Relaxed structures from a DFT study of the reaction SiH4* → SiH3* + H* on Co/Si-terminated CoSi(100) precovered with 8.5 Cl per nm²

They can include metastable forms and reference structures, such as a clean host or a free molecule. Learned potentials proposed many of the starting structures, and made any amorphous part.

A slab (Cl10Co48Si48), relaxed in rev-vdW-DF2 with the first 48 atoms held:
106
Lattice="12.4992 0 0 -3.1248 9.3744 0 0 0 25" pbc="T T F"
Co 0 2.219 6
Co 6.25 2.219 6
Co 3.125 5.344 6
Co 9.374 5.344 6
Co 0 8.469 6
Co 6.25 8.469 6
Si 0.983 0 6.055
Si 7.232 0 6.055
Si 4.107 3.125 6.055
Si 10.357 3.125 6.055
Si 0.983 6.25 6.055
Si 7.232 6.25 6.055
Si 4.687 0.58 6.874
Si 10.937 0.58 6.874
Co 2.468 1.562 6.929
Co 8.718 1.562 6.929
Si 1.562 3.704 6.874
Si 7.812 3.704 6.874
Co -0.657 4.687 6.929
Co 5.593 4.687 6.929
Si -1.562 6.829 6.874
Si 4.687 6.829 6.874
Co 2.468 7.812 6.929
Co 8.718 7.812 6.929
Co 4.687 2.468 8.21
Co 10.937 2.468 8.21
Co 1.562 5.593 8.21
Co 7.812 5.593 8.21
Co -1.562 8.718 8.21
Co 4.687 8.718 8.21
Si 0.58 1.562 8.264
Si 6.829 1.562 8.264
Si 3.704 4.687 8.264
Si 9.954 4.687 8.264
Si 0.58 7.812 8.264
Si 6.829 7.812 8.264
Co 5.344 0 9.139
Co 11.594 0 9.139
Si 3.125 0.983 9.084
Si 9.374 0.983 9.084
Co 2.219 3.125 9.139
Co 8.469 3.125 9.139
Si 0 4.107 9.084
Si 6.25 4.107 9.084
Co -0.906 6.25 9.139
Co 5.344 6.25 9.139
Si 3.125 7.232 9.084
Si 9.374 7.232 9.084
Co 0.006 2.207 10.41
Co 6.255 2.207 10.41
Co 3.148 5.361 10.404
Co 9.398 5.361 10.405
Co -0.001 8.463 10.439
Co 6.249 8.463 10.439
Si 4.106 3.098 10.473
Si 10.356 3.098 10.473
Si 0.989 6.26 10.47
Si 7.239 6.261 10.469
Si -2.142 9.351 10.537
Si 4.107 9.351 10.537
Co 2.481 1.533 11.311
Co 8.731 1.533 11.311
Si 1.585 3.666 11.286
Si 7.835 3.667 11.286
Co -0.641 4.627 11.3
Co 5.608 4.627 11.299
Si -1.53 6.792 11.327
Si 4.72 6.793 11.327
Si 4.636 0.551 11.367
Si 10.885 0.552 11.367
Co 2.509 7.794 11.36
Co 8.758 7.794 11.359
Co 1.577 5.58 12.521
Co 7.827 5.58 12.52
Co 4.751 2.493 12.587
Co 11.001 2.492 12.587
Si 0.63 1.537 12.727
Si 6.88 1.537 12.727
Si 3.688 4.7 12.715
Si 9.937 4.7 12.716
Co -1.602 8.601 12.728
Co 4.649 8.601 12.729
Si 0.621 7.748 12.772
Si 6.871 7.748 12.773
Co 2.252 3.075 13.431
Co 8.499 3.076 13.433
Co -0.881 6.109 13.411
Co 5.368 6.109 13.409
Co 2.227 9.307 13.436
Co 8.476 9.309 13.436
Si 0.136 3.993 13.51
Si 6.385 3.995 13.51
Si 3.143 7.06 13.675
Si 9.389 7.062 13.674
Si 3.658 1.45 14.288
Si 9.907 1.452 14.289
Cl -0.933 9.255 14.875
Cl 5.316 9.256 14.875
Cl -0.529 4.888 15.413
Cl 5.721 4.892 15.413
Cl 5.192 0.67 15.664
Cl 11.441 0.672 15.664
Cl 2.694 2.946 15.689
Cl 8.945 2.948 15.689
Cl 2.747 6.734 15.725
Cl 8.998 6.737 15.724
